Relaxed surfaces of MgSc5N6 (C2/m)

Miller indices refer to the conventional cell with roughly a = 5.5 Å, b = 9.6 Å, c = 5.5 Å, beta = 109.5°. A slab's termination, or an adsorbate's site, needn't be the most stable one. Unless it was free, the lattice is the bulk crystal's, which may come from another functional.

A (10-1) slab (4 Mg, 24 N and 20 Sc atoms), relaxed in RPBE:
48
Lattice="6.412 0 0 0 9.6225 0 0 0 21.8055" pbc="T T F"
N 0.006 0 7.541
N 3.203 0 7.457
N 3.24 3.162 7.54
N 6.381 3.166 7.521
Sc 4.814 4.811 7.534
N 3.24 6.46 7.54
N 6.381 6.456 7.521
Sc 1.616 1.628 7.556
Sc 4.802 1.609 7.564
Mg 1.605 4.811 7.598
Sc 1.616 7.995 7.556
Sc 4.802 8.014 7.564
N 1.589 1.639 9.726
N 4.813 4.811 9.685
N 1.589 7.984 9.726
Sc 0.006 0 9.772
Mg 3.208 0 9.754
N 4.83 1.634 9.756
Sc 0.002 3.219 9.774
Sc 3.21 3.209 9.783
N 1.607 4.811 9.841
Sc 0.002 6.404 9.774
Sc 3.21 6.414 9.783
N 4.83 7.989 9.756
N 0.004 0 11.964
Sc 1.609 1.592 12.031
Sc 4.813 1.603 12.022
N 3.193 3.177 12.05
Sc 1.605 4.811 12.034
N 3.193 6.445 12.05
Sc 1.609 8.03 12.031
Sc 4.813 8.02 12.022
N 3.209 0 12.12
N 0.022 3.173 12.079
Mg 4.815 4.811 12.052
N 0.022 6.45 12.079
Mg 0.005 0 14.208
Sc 3.221 3.202 14.242
Sc 6.407 3.183 14.249
Sc 3.221 6.42 14.242
Sc 6.407 6.439 14.249
Sc 3.209 0 14.271
N 1.642 1.645 14.284
N 4.783 1.649 14.266
N 1.605 4.811 14.264
N 4.82 4.811 14.349
N 1.642 7.978 14.284
N 4.783 7.973 14.266

A (10-1) slab with C added as an adsorbate (1 C, 4 Mg, 24 N and 20 Sc atoms), relaxed in RPBE with the first 24 atoms held:
49
Lattice="6.412 0 0 0 9.6225 0 0 0 21.8055" pbc="T T F"
N 3.203 0 6.207
N 0.006 0 6.291
Sc 1.616 1.628 6.306
Sc 4.802 1.609 6.314
N 3.24 3.162 6.29
N 6.381 3.166 6.271
Mg 1.605 4.811 6.348
Sc 4.814 4.811 6.284
N 3.24 6.46 6.29
N 6.381 6.456 6.271
Sc 1.616 7.995 6.306
Sc 4.802 8.014 6.314
N 4.813 4.811 8.435
Sc 0.006 0 8.522
Mg 3.208 0 8.504
N 1.589 1.639 8.476
N 4.83 1.634 8.506
Sc 0.002 3.219 8.524
Sc 3.21 3.209 8.533
Sc 0.002 6.404 8.524
Sc 3.21 6.414 8.533
N 1.589 7.984 8.476
N 4.83 7.989 8.506
N 1.607 4.811 8.591
Sc 1.605 1.582 10.604
Sc 4.813 1.584 10.606
Sc 1.606 4.838 10.727
Mg 4.81 4.829 10.731
Sc 1.614 8.023 10.705
Sc 4.815 8.011 10.704
N 0.003 0.046 10.819
N 3.194 6.433 10.838
N 0.024 6.456 10.877
N 3.21 0.049 11.004
N 0.013 3.129 10.952
N 3.194 3.126 10.953
Sc 3.212 3.481 13.026
Sc 6.394 3.493 13.009
Sc 3.225 6.419 12.952
Sc 0.003 6.475 12.983
Mg 0.001 9.306 12.967
N 1.606 4.796 13.076
N 1.658 7.968 13.087
N 4.787 7.973 13.092
Sc 3.21 9.319 13.087
N 4.808 4.803 13.161
N 0.265 1.511 14.086
C 1.505 1.565 14.192
N 2.749 1.618 14.228

A (131) slab (4 Mg, 24 N and 20 Sc atoms), relaxed in RPBE:
48
Lattice="7.1701 0 0 -2.8695 8.6131 0 0 0 21.7794" pbc="T T F"
N 2.126 0.772 7.519
Sc 4.32 1.418 7.547
N 6.449 2.156 7.456
N 3.608 3.581 7.524
Sc -1.423 4.319 7.545
N 0.731 4.963 7.524
Sc 2.855 5.759 7.533
N 4.973 6.434 7.51
N 2.204 7.925 7.526
Sc -2.853 8.605 7.541
Sc 1.42 2.865 7.556
Mg -0.002 7.173 7.588
N 4.281 1.416 9.714
Mg -0.713 2.149 9.745
N 1.472 2.893 9.742
N -1.448 4.346 9.732
N 2.858 5.745 9.69
N -2.851 8.565 9.729
Sc 2.152 0.71 9.757
Sc 3.595 3.59 9.766
Sc 0.726 5.028 9.775
Sc -2.15 6.457 9.763
N 0.018 7.166 9.814
Sc 2.152 7.891 9.765
Sc 0.007 -0.001 12.014
N 2.141 0.724 11.966
Sc 4.31 1.433 12.017
Sc 1.433 2.863 12.004
N 3.607 3.544 12.047
Sc 5.735 4.3 12.013
N 0.687 4.997 12.038
Mg 2.872 5.741 12.034
Sc 0.007 7.18 12.023
N -0.698 2.145 12.089
N -2.122 6.475 12.065
N 2.141 7.938 12.051
Mg 2.161 0.717 14.191
Sc -0.695 2.131 14.246
Sc 3.582 3.572 14.234
Sc 0.739 5.025 14.224
Sc 5.009 6.472 14.233
Sc 2.143 7.899 14.238
N 4.356 1.456 14.269
N 1.428 2.928 14.255
N 5.721 4.309 14.255
N 2.881 5.734 14.324
N 0.034 7.118 14.26
N 4.256 8.578 14.253

A (131) slab with C added as an adsorbate (1 C, 4 Mg, 24 N and 20 Sc atoms), relaxed in RPBE with the first 24 atoms held:
49
Lattice="7.1701 0 0 -2.8695 8.6131 0 0 0 21.7794" pbc="T T F"
N 6.449 2.156 6.206
N 2.126 0.772 6.269
Sc 4.32 1.418 6.297
Sc 1.42 2.865 6.306
N 3.608 3.581 6.274
Sc -1.423 4.319 6.295
N 0.731 4.963 6.274
Sc 2.855 5.759 6.283
N 4.973 6.434 6.26
Mg -0.002 7.173 6.338
N 2.204 7.925 6.276
Sc -2.853 8.605 6.291
N 2.858 5.745 8.44
Sc 2.152 0.71 8.507
N 4.281 1.416 8.464
Mg -0.713 2.149 8.495
N 1.472 2.893 8.492
Sc 3.595 3.59 8.516
N -1.448 4.346 8.482
Sc 0.726 5.028 8.525
Sc -2.15 6.457 8.513
Sc 2.152 7.891 8.515
N -2.851 8.565 8.479
N 0.018 7.166 8.564
Mg 2.871 5.744 10.599
N 2.157 0.726 10.711
Sc 4.314 1.432 10.712
N -0.697 2.145 10.834
Sc 1.443 2.872 10.771
N 3.612 3.563 10.844
Sc 5.701 4.303 10.786
N 0.727 5.016 10.842
Sc 0.036 7.185 10.781
N 2.139 7.916 10.848
Sc -2.865 8.605 10.781
N 5.005 6.463 10.876
Mg 2.122 0.73 12.924
N 4.346 1.441 13.044
Sc -0.628 2.11 12.971
N 1.437 2.937 13.006
Sc 3.639 3.356 13.042
N -1.432 4.32 13.021
Sc 0.564 4.942 13.003
Sc -1.986 6.59 13.02
N 0.012 7.129 13.018
Sc 2.075 8.091 13.039
N 4.254 8.591 13.003
N 2.677 6.317 14.414
C 3.061 5.198 14.451

A (10-1) slab with H added as an adsorbate (1 H, 4 Mg, 24 N and 20 Sc atoms), relaxed in RPBE with the first 24 atoms held:
49
Lattice="6.412 0 0 0 9.6225 0 0 0 21.8055" pbc="T T F"
N 3.203 0 6.207
N 0.006 0 6.291
Sc 1.616 1.628 6.306
Sc 4.802 1.609 6.314
N 3.24 3.162 6.29
N 6.381 3.166 6.271
Mg 1.605 4.811 6.348
Sc 4.814 4.811 6.284
N 3.24 6.46 6.29
N 6.381 6.456 6.271
Sc 1.616 7.995 6.306
Sc 4.802 8.014 6.314
N 4.813 4.811 8.435
Sc 0.006 0 8.522
Mg 3.208 0 8.504
N 1.589 1.639 8.476
N 4.83 1.634 8.506
Sc 0.002 3.219 8.524
Sc 3.21 3.209 8.533
Sc 0.002 6.404 8.524
Sc 3.21 6.414 8.533
N 1.589 7.984 8.476
N 4.83 7.989 8.506
N 1.607 4.811 8.591
N 0.021 0.014 10.716
Sc 1.605 1.587 10.724
Sc 4.814 1.6 10.774
N 0.034 3.161 10.838
N 3.175 3.161 10.814
Sc 1.604 4.817 10.78
Mg 4.814 4.829 10.782
N 3.198 6.443 10.794
N 0.022 6.453 10.823
Sc 1.613 8.03 10.778
Sc 4.82 8.009 10.753
N 3.204 0.011 10.879
Mg 6.398 9.585 12.929
N 4.777 1.66 13.016
Sc 3.261 3.255 12.968
Sc 6.354 3.253 12.972
N 1.605 4.813 13.013
Sc 0.004 6.45 12.99
Sc 3.22 6.42 12.98
N 1.651 7.98 13.03
N 4.792 7.983 13.008
Sc 3.277 9.566 12.999
N 4.814 4.809 13.089
N 1.599 1.604 13.212
H 1.558 1.554 14.248

A (10-1) slab with OH added as an adsorbate (1 H, 4 Mg, 24 N, 1 O and 20 Sc atoms), relaxed in RPBE with the first 24 atoms held:
50
Lattice="6.412 0 0 0 9.6225 0 0 0 21.8055" pbc="T T F"
N 3.203 0 6.207
N 0.006 0 6.291
Sc 1.616 1.628 6.306
Sc 4.802 1.609 6.314
N 3.24 3.162 6.29
N 6.381 3.166 6.271
Mg 1.605 4.811 6.348
Sc 4.814 4.811 6.284
N 3.24 6.46 6.29
N 6.381 6.456 6.271
Sc 1.616 7.995 6.306
Sc 4.802 8.014 6.314
N 4.813 4.811 8.435
Sc 0.006 0 8.522
Mg 3.208 0 8.504
N 1.589 1.639 8.476
N 4.83 1.634 8.506
Sc 0.002 3.219 8.524
Sc 3.21 3.209 8.533
Sc 0.002 6.404 8.524
Sc 3.21 6.414 8.533
N 1.589 7.984 8.476
N 4.83 7.989 8.506
N 1.607 4.811 8.591
N 0.015 0 10.711
Mg 4.787 4.811 10.696
Sc 1.62 1.58 10.764
Sc 4.816 1.601 10.777
N 3.208 3.189 10.817
Sc 1.607 4.811 10.803
N 3.208 6.433 10.817
Sc 1.62 8.043 10.764
Sc 4.816 8.021 10.777
N 3.211 0 10.864
N 0.006 3.186 10.851
N 0.006 6.436 10.851
Mg 0.016 0 12.953
Sc 3.226 0 13.014
N 1.652 1.634 13.032
N 4.794 1.644 13.026
Sc 0.06 3.115 12.982
Sc 3.196 3.15 13.011
N 1.583 4.811 13
Sc 0.06 6.507 12.982
Sc 3.196 6.473 13.011
N 1.652 7.989 13.032
N 4.794 7.979 13.026
N 4.856 4.811 13.243
O 4.072 4.811 14.6
H 4.76 4.811 15.289

A (10-1) slab with OH added as an adsorbate (1 H, 4 Mg, 24 N, 1 O and 20 Sc atoms), relaxed in RPBE with the first 24 atoms held:
50
Lattice="6.412 0 0 0 9.6225 0 0 0 21.8055" pbc="T T F"
N 3.203 0 6.207
N 0.006 0 6.291
Sc 1.616 1.628 6.306
Sc 4.802 1.609 6.314
N 3.24 3.162 6.29
N 6.381 3.166 6.271
Mg 1.605 4.811 6.348
Sc 4.814 4.811 6.284
N 3.24 6.46 6.29
N 6.381 6.456 6.271
Sc 1.616 7.995 6.306
Sc 4.802 8.014 6.314
N 4.813 4.811 8.435
Sc 0.006 0 8.522
Mg 3.208 0 8.504
N 1.589 1.639 8.476
N 4.83 1.634 8.506
Sc 0.002 3.219 8.524
Sc 3.21 3.209 8.533
Sc 0.002 6.404 8.524
Sc 3.21 6.414 8.533
N 1.589 7.984 8.476
N 4.83 7.989 8.506
N 1.607 4.811 8.591
N 0.022 0.007 10.719
Sc 1.589 1.595 10.707
Sc 4.819 1.601 10.783
N 0.038 3.164 10.829
N 3.175 3.16 10.811
Sc 1.604 4.813 10.783
Mg 4.828 4.825 10.781
N 3.202 6.442 10.799
N 0.025 6.451 10.826
Sc 1.618 8.033 10.782
Sc 4.826 8.007 10.754
N 3.199 0.012 10.889
N 4.78 1.652 12.99
Sc 6.377 3.247 13.017
Sc 3.293 3.264 12.951
N 1.62 4.807 13.021
Sc 0.012 6.441 12.993
Sc 3.228 6.417 12.981
N 1.657 7.981 13.038
N 4.802 7.976 13.014
Sc 3.301 9.558 13.01
Mg 6.407 9.559 12.952
N 4.838 4.806 13.093
N 1.673 1.608 13.202
O 0.907 1.746 14.553
H 1.591 1.967 15.209

A (10-1) slab with OH added as an adsorbate (1 H, 4 Mg, 24 N, 1 O and 20 Sc atoms), relaxed in RPBE with the first 24 atoms held:
50
Lattice="6.412 0 0 0 9.6225 0 0 0 21.8055" pbc="T T F"
N 3.203 0 6.207
N 0.006 0 6.291
Sc 1.616 1.628 6.306
Sc 4.802 1.609 6.314
N 3.24 3.162 6.29
N 6.381 3.166 6.271
Mg 1.605 4.811 6.348
Sc 4.814 4.811 6.284
N 3.24 6.46 6.29
N 6.381 6.456 6.271
Sc 1.616 7.995 6.306
Sc 4.802 8.014 6.314
N 4.813 4.811 8.435
Sc 0.006 0 8.522
Mg 3.208 0 8.504
N 1.589 1.639 8.476
N 4.83 1.634 8.506
Sc 0.002 3.219 8.524
Sc 3.21 3.209 8.533
Sc 0.002 6.404 8.524
Sc 3.21 6.414 8.533
N 1.589 7.984 8.476
N 4.83 7.989 8.506
N 1.607 4.811 8.591
N 0.003 0 10.721
N 3.213 0 10.788
Sc 1.625 1.575 10.803
Sc 4.796 1.586 10.789
N 0.023 3.18 10.817
N 3.192 3.174 10.801
Sc 1.6 4.811 10.787
Mg 4.814 4.811 10.802
N 0.022 6.443 10.817
N 3.192 6.448 10.801
Sc 1.625 8.048 10.803
Sc 4.796 8.037 10.789
Mg 0.003 0 12.972
N 1.619 1.675 13.009
N 4.801 1.677 12.993
Sc 3.218 3.203 13.005
Sc 6.41 3.177 12.998
N 1.613 4.811 13.009
Sc 3.218 6.42 13.005
Sc 6.409 6.445 12.998
N 1.618 7.947 13.009
N 4.801 7.946 12.993
N 4.811 4.812 13.096
Sc 3.208 0 13.394
O 3.229 0.001 15.339
H 3.831 9.613 16.092

A (131) slab with H added as an adsorbate (1 H, 4 Mg, 24 N and 20 Sc atoms), relaxed in RPBE with the first 24 atoms held:
49
Lattice="7.1701 0 0 -2.8695 8.6131 0 0 0 21.7794" pbc="T T F"
N 6.449 2.156 6.206
N 2.126 0.772 6.269
Sc 4.32 1.418 6.297
Sc 1.42 2.865 6.306
N 3.608 3.581 6.274
Sc -1.423 4.319 6.295
N 0.731 4.963 6.274
Sc 2.855 5.759 6.283
N 4.973 6.434 6.26
Mg -0.002 7.173 6.338
N 2.204 7.925 6.276
Sc -2.853 8.605 6.291
N 2.858 5.745 8.44
Sc 2.152 0.71 8.507
N 4.281 1.416 8.464
Mg -0.713 2.149 8.495
N 1.472 2.893 8.492
Sc 3.595 3.59 8.516
N -1.448 4.346 8.482
Sc 0.726 5.028 8.525
Sc -2.15 6.457 8.513
Sc 2.152 7.891 8.515
N -2.851 8.565 8.479
N 0.018 7.166 8.564
N 2.145 0.724 10.712
Sc 4.31 1.433 10.749
Mg 2.872 5.743 10.705
Sc 0.008 0.004 10.767
N -0.699 2.146 10.834
Sc 1.434 2.858 10.757
N 3.605 3.563 10.821
Sc 5.73 4.297 10.766
N 0.711 5.008 10.812
N -2.147 6.467 10.84
Sc 0.011 7.187 10.772
N 2.143 7.92 10.824
Mg 2.146 0.724 12.939
N 4.349 1.451 13.016
Sc -0.68 2.129 12.989
N 1.429 2.918 13.005
Sc 3.603 3.5 12.974
N -1.431 4.305 13.006
Sc 0.679 4.997 12.962
Sc -2.098 6.511 12.976
N 0.02 7.127 13.013
Sc 2.115 7.969 12.978
N 4.26 8.591 13.002
N 2.884 5.736 13.304
H 2.871 5.735 14.345

A (131) slab with OH added as an adsorbate (1 H, 4 Mg, 24 N, 1 O and 20 Sc atoms), relaxed in RPBE with the first 24 atoms held:
50
Lattice="7.1701 0 0 -2.8695 8.6131 0 0 0 21.7794" pbc="T T F"
N 6.449 2.156 6.206
N 2.126 0.772 6.269
Sc 4.32 1.418 6.297
Sc 1.42 2.865 6.306
N 3.608 3.581 6.274
Sc -1.423 4.319 6.295
N 0.731 4.963 6.274
Sc 2.855 5.759 6.283
N 4.973 6.434 6.26
Mg -0.002 7.173 6.338
N 2.204 7.925 6.276
Sc -2.853 8.605 6.291
N 2.858 5.745 8.44
Sc 2.152 0.71 8.507
N 4.281 1.416 8.464
Mg -0.713 2.149 8.495
N 1.472 2.893 8.492
Sc 3.595 3.59 8.516
N -1.448 4.346 8.482
Sc 0.726 5.028 8.525
Sc -2.15 6.457 8.513
Sc 2.152 7.891 8.515
N -2.851 8.565 8.479
N 0.018 7.166 8.564
N 2.141 0.726 10.715
Sc 4.305 1.442 10.747
Mg 2.894 5.729 10.691
Sc 0.007 0.001 10.77
N -0.699 2.143 10.829
Sc 1.436 2.86 10.758
N 3.604 3.557 10.813
Sc 5.72 4.3 10.769
N 0.716 5.011 10.812
N -2.143 6.473 10.836
Sc 0.005 7.186 10.776
N 2.14 7.92 10.833
Mg 2.135 0.729 12.938
N 4.34 1.463 13.02
Sc -0.683 2.137 12.983
N 1.428 2.923 13.016
Sc 3.593 3.5 13.009
N -1.42 4.295 12.976
Sc 0.645 4.989 12.955
Sc -2.108 6.522 13.009
N 0.009 7.13 13.023
Sc 2.097 7.997 12.978
N 4.249 8.591 13.015
N 2.849 5.761 13.223
O 3.531 5.386 14.582
H 2.906 5.681 15.267

A (131) slab with OH added as an adsorbate (1 H, 4 Mg, 24 N, 1 O and 20 Sc atoms), relaxed in RPBE with the first 24 atoms held:
50
Lattice="7.1701 0 0 -2.8695 8.6131 0 0 0 21.7794" pbc="T T F"
N 6.449 2.156 6.206
N 2.126 0.772 6.269
Sc 4.32 1.418 6.297
Sc 1.42 2.865 6.306
N 3.608 3.581 6.274
Sc -1.423 4.319 6.295
N 0.731 4.963 6.274
Sc 2.855 5.759 6.283
N 4.973 6.434 6.26
Mg -0.002 7.173 6.338
N 2.204 7.925 6.276
Sc -2.853 8.605 6.291
N 2.858 5.745 8.44
Sc 2.152 0.71 8.507
N 4.281 1.416 8.464
Mg -0.713 2.149 8.495
N 1.472 2.893 8.492
Sc 3.595 3.59 8.516
N -1.448 4.346 8.482
Sc 0.726 5.028 8.525
Sc -2.15 6.457 8.513
Sc 2.152 7.891 8.515
N -2.851 8.565 8.479
N 0.018 7.166 8.564
N 2.155 0.734 10.721
Sc 4.3 1.413 10.713
Sc 1.45 2.869 10.748
Sc 0.004 0 10.763
N 3.614 3.53 10.811
Sc -1.432 4.302 10.759
N 0.693 4.995 10.774
Mg 2.872 5.761 10.761
N -2.127 6.48 10.807
Sc 0.01 7.185 10.771
N 2.145 7.954 10.801
N 6.453 2.143 10.867
Mg 2.092 0.695 12.948
Sc -0.595 2.178 12.983
N 1.444 2.93 13.009
Sc 3.555 3.692 12.957
N -1.44 4.324 13.002
Sc 0.724 5.04 12.951
Sc -2.127 6.484 12.968
N 0.026 7.111 12.966
Sc 2.181 7.829 13.002
N 4.266 8.593 13.015
N 2.877 5.76 13.069
N 4.363 1.521 13.16
O 3.96 0.749 14.46
H 4.343 1.27 15.187

A (131) slab with OH added as an adsorbate (1 H, 4 Mg, 24 N, 1 O and 20 Sc atoms), relaxed in RPBE with the first 24 atoms held:
50
Lattice="7.1701 0 0 -2.8695 8.6131 0 0 0 21.7794" pbc="T T F"
N 6.449 2.156 6.206
N 2.126 0.772 6.269
Sc 4.32 1.418 6.297
Sc 1.42 2.865 6.306
N 3.608 3.581 6.274
Sc -1.423 4.319 6.295
N 0.731 4.963 6.274
Sc 2.855 5.759 6.283
N 4.973 6.434 6.26
Mg -0.002 7.173 6.338
N 2.204 7.925 6.276
Sc -2.853 8.605 6.291
N 2.858 5.745 8.44
Sc 2.152 0.71 8.507
N 4.281 1.416 8.464
Mg -0.713 2.149 8.495
N 1.472 2.893 8.492
Sc 3.595 3.59 8.516
N -1.448 4.346 8.482
Sc 0.726 5.028 8.525
Sc -2.15 6.457 8.513
Sc 2.152 7.891 8.515
N -2.851 8.565 8.479
N 0.018 7.166 8.564
N 2.129 0.721 10.716
Sc -0.004 0.024 10.782
Sc 4.338 1.446 10.786
N -0.699 2.146 10.769
Sc 1.411 2.854 10.774
N 3.615 3.543 10.794
Sc 5.741 4.275 10.783
N 0.685 4.993 10.79
Mg 2.876 5.739 10.785
N -2.12 6.479 10.806
Sc 0.002 7.182 10.775
N 2.141 7.941 10.801
Mg 2.166 0.717 12.948
N 4.323 1.44 12.989
N 1.46 2.944 12.984
Sc 3.58 3.565 12.992
N 5.708 4.353 12.986
Sc 0.736 5.026 12.985
Sc 5.005 6.468 12.981
N 0.04 7.116 13.002
Sc 2.136 7.904 13.001
N 4.26 8.547 12.985
N 2.87 5.736 13.07
Sc -0.683 2.121 13.375
O -0.69 2.147 15.322
H -0.13 2.171 16.106

A (10-1) slab with N added as an adsorbate (4 Mg, 25 N and 20 Sc atoms), relaxed in RPBE with the first 24 atoms held:
49
Lattice="6.412 0 0 0 9.6225 0 0 0 21.8055" pbc="T T F"
N 3.203 0 6.207
N 0.006 0 6.291
Sc 1.616 1.628 6.306
Sc 4.802 1.609 6.314
N 3.24 3.162 6.29
N 6.381 3.166 6.271
Mg 1.605 4.811 6.348
Sc 4.814 4.811 6.284
N 3.24 6.46 6.29
N 6.381 6.456 6.271
Sc 1.616 7.995 6.306
Sc 4.802 8.014 6.314
N 4.813 4.811 8.435
Sc 0.006 0 8.522
Mg 3.208 0 8.504
N 1.589 1.639 8.476
N 4.83 1.634 8.506
Sc 0.002 3.219 8.524
Sc 3.21 3.209 8.533
Sc 0.002 6.404 8.524
Sc 3.21 6.414 8.533
N 1.589 7.984 8.476
N 4.83 7.989 8.506
N 1.607 4.811 8.591
Sc 1.622 1.605 10.721
Sc 4.805 1.621 10.719
Sc 1.614 4.791 10.724
Mg 4.801 4.796 10.733
Sc 1.581 8.031 10.711
Sc 4.836 8.026 10.708
N 3.194 3.183 10.792
N 0.012 6.427 10.813
N 0.006 9.609 10.751
N 0.026 3.159 10.853
N 3.189 6.499 10.93
N 3.209 9.58 11.026
Mg 0.004 0.354 12.878
Sc 3.22 3.227 12.944
Sc 6.39 6.182 12.894
N 4.763 1.681 13.043
Sc 6.411 3.175 12.97
N 1.635 4.836 13.026
Sc 3.206 6.235 13.032
Sc 3.211 0.251 13.099
N 1.661 1.674 13.057
N 4.767 4.838 13.093
N 1.205 8.012 13.382
N 5.249 8.036 13.39
N 0.031 8.202 14.091

A (10-1) slab with N added as an adsorbate (4 Mg, 25 N and 20 Sc atoms), relaxed in RPBE with the first 24 atoms held:
49
Lattice="6.412 0 0 0 9.6225 0 0 0 21.8055" pbc="T T F"
N 3.203 0 6.207
N 0.006 0 6.291
Sc 1.616 1.628 6.306
Sc 4.802 1.609 6.314
N 3.24 3.162 6.29
N 6.381 3.166 6.271
Mg 1.605 4.811 6.348
Sc 4.814 4.811 6.284
N 3.24 6.46 6.29
N 6.381 6.456 6.271
Sc 1.616 7.995 6.306
Sc 4.802 8.014 6.314
N 4.813 4.811 8.435
Sc 0.006 0 8.522
Mg 3.208 0 8.504
N 1.589 1.639 8.476
N 4.83 1.634 8.506
Sc 0.002 3.219 8.524
Sc 3.21 3.209 8.533
Sc 0.002 6.404 8.524
Sc 3.21 6.414 8.533
N 1.589 7.984 8.476
N 4.83 7.989 8.506
N 1.607 4.811 8.591
Sc 1.623 1.582 10.605
Sc 4.818 1.592 10.727
Sc 1.61 4.819 10.75
Mg 4.814 4.838 10.744
Sc 1.611 8.037 10.736
Sc 4.809 8.002 10.716
N 0.02 0.039 10.774
N 3.188 6.441 10.816
N 0.023 6.459 10.848
N 3.202 0.028 10.933
N 0.039 3.14 10.91
N 3.187 3.145 10.871
Sc 3.265 3.41 12.995
Sc 6.358 3.434 12.997
Sc 3.208 6.424 12.956
Sc 6.406 6.476 12.971
N 4.777 7.939 13.032
Sc 3.25 9.4 13.049
Mg 6.35 9.376 12.954
N 1.625 4.762 13.054
N 4.834 4.81 13.091
N 1.64 8.019 13.061
N 5.118 1.56 13.294
N 3.072 1.628 14.336
N 4.364 1.586 14.48

A (10-1) slab with N added as an adsorbate (4 Mg, 25 N and 20 Sc atoms), relaxed in RPBE with the first 24 atoms held:
49
Lattice="6.412 0 0 0 9.6225 0 0 0 21.8055" pbc="T T F"
N 3.203 0 6.207
N 0.006 0 6.291
Sc 1.616 1.628 6.306
Sc 4.802 1.609 6.314
N 3.24 3.162 6.29
N 6.381 3.166 6.271
Mg 1.605 4.811 6.348
Sc 4.814 4.811 6.284
N 3.24 6.46 6.29
N 6.381 6.456 6.271
Sc 1.616 7.995 6.306
Sc 4.802 8.014 6.314
N 4.813 4.811 8.435
Sc 0.006 0 8.522
Mg 3.208 0 8.504
N 1.589 1.639 8.476
N 4.83 1.634 8.506
Sc 0.002 3.219 8.524
Sc 3.21 3.209 8.533
Sc 0.002 6.404 8.524
Sc 3.21 6.414 8.533
N 1.589 7.984 8.476
N 4.83 7.989 8.506
N 1.607 4.811 8.591
Mg 4.81 4.81 10.59
Sc 1.614 1.561 10.705
Sc 1.615 8.062 10.704
N 0.024 9.621 10.727
Sc 4.815 1.612 10.76
Sc 1.601 4.811 10.816
Sc 4.827 8.011 10.76
N 3.216 0.001 10.883
N 0.004 3.189 10.899
N 3.212 3.2 10.865
N 0.007 6.434 10.899
N 3.215 6.422 10.864
Mg 0.016 0.006 12.945
N 1.625 1.603 13.044
Sc 0.11 3.006 12.995
Sc 3.095 3.047 12.999
Sc 0.129 6.625 13.018
Sc 3.113 6.567 12.973
N 1.649 8.019 13.043
Sc 3.256 9.618 12.996
N 4.788 1.676 13.065
N 1.607 4.814 13.092
N 4.785 7.945 13.066
N 4.419 4.42 14.531
N 5.23 5.227 14.592

A (10-1) slab (4 Mg, 24 N and 20 Sc atoms), relaxed in RPBE with the first 24 atoms held:
48
Lattice="6.412 0 0 0 9.6225 0 0 0 21.8055" pbc="T T F"
N 3.203 0 6.207
N 0.006 0 6.291
Sc 1.616 1.628 6.306
Sc 4.802 1.609 6.314
N 3.24 3.162 6.29
N 6.381 3.166 6.271
Mg 1.605 4.811 6.348
Sc 4.814 4.811 6.284
N 3.24 6.46 6.29
N 6.381 6.456 6.271
Sc 1.616 7.995 6.306
Sc 4.802 8.014 6.314
N 4.813 4.811 8.435
Sc 0.006 0 8.522
Mg 3.208 0 8.504
N 1.589 1.639 8.476
N 4.83 1.634 8.506
Sc 0.002 3.219 8.524
Sc 3.21 3.209 8.533
Sc 0.002 6.404 8.524
Sc 3.21 6.414 8.533
N 1.589 7.984 8.476
N 4.83 7.989 8.506
N 1.607 4.811 8.591
Sc 1.621 1.581 10.613
Sc 4.81 1.603 10.703
Sc 1.612 4.811 10.75
Mg 4.814 4.841 10.736
Sc 1.608 8.032 10.73
Sc 4.808 8.002 10.711
N 0.017 0.033 10.772
N 3.186 6.44 10.818
N 0.027 6.461 10.846
N 0.037 3.142 10.892
N 3.19 3.137 10.868
N 3.206 0.033 10.951
Mg 6.341 9.374 12.928
Sc 3.304 3.424 13.019
Sc 6.341 3.431 12.978
Sc 3.211 6.403 12.952
Sc 6.409 6.467 12.977
N 4.779 7.932 13.043
N 1.619 4.757 13.08
N 4.84 4.843 13.08
N 1.621 8.006 13.092
Sc 3.247 9.338 13.079
N 4.923 1.713 13.31
N 3.82 1.563 14.03

A (131) slab with N added as an adsorbate (4 Mg, 25 N and 20 Sc atoms), relaxed in RPBE with the first 24 atoms held:
49
Lattice="7.1701 0 0 -2.8695 8.6131 0 0 0 21.7794" pbc="T T F"
N 6.449 2.156 6.206
N 2.126 0.772 6.269
Sc 4.32 1.418 6.297
Sc 1.42 2.865 6.306
N 3.608 3.581 6.274
Sc -1.423 4.319 6.295
N 0.731 4.963 6.274
Sc 2.855 5.759 6.283
N 4.973 6.434 6.26
Mg -0.002 7.173 6.338
N 2.204 7.925 6.276
Sc -2.853 8.605 6.291
N 2.858 5.745 8.44
Sc 2.152 0.71 8.507
N 4.281 1.416 8.464
Mg -0.713 2.149 8.495
N 1.472 2.893 8.492
Sc 3.595 3.59 8.516
N -1.448 4.346 8.482
Sc 0.726 5.028 8.525
Sc -2.15 6.457 8.513
Sc 2.152 7.891 8.515
N -2.851 8.565 8.479
N 0.018 7.166 8.564
Sc 4.293 1.402 10.645
Sc 0.011 0.008 10.713
Sc 1.436 2.888 10.7
Mg 2.873 5.729 10.719
Sc 0.022 7.203 10.691
N 2.158 0.734 10.753
Sc 5.729 4.296 10.757
N 0.683 5.033 10.848
N 2.171 7.928 10.783
N 6.431 2.149 10.907
N 3.599 3.507 10.864
N -2.08 6.48 10.884
Mg 1.832 0.909 12.873
Sc 2.357 7.771 12.887
N 7.111 -0.001 13.023
Sc -0.626 2.223 13.002
N 1.364 2.971 13.029
Sc 3.522 3.706 12.991
Sc 0.743 4.986 12.967
Sc 4.999 6.428 12.984
N 5.685 4.29 13.069
N 2.905 5.696 13.077
N 0.143 7.331 13.28
N 3.969 0.881 13.447
N 0.406 8.469 14.041
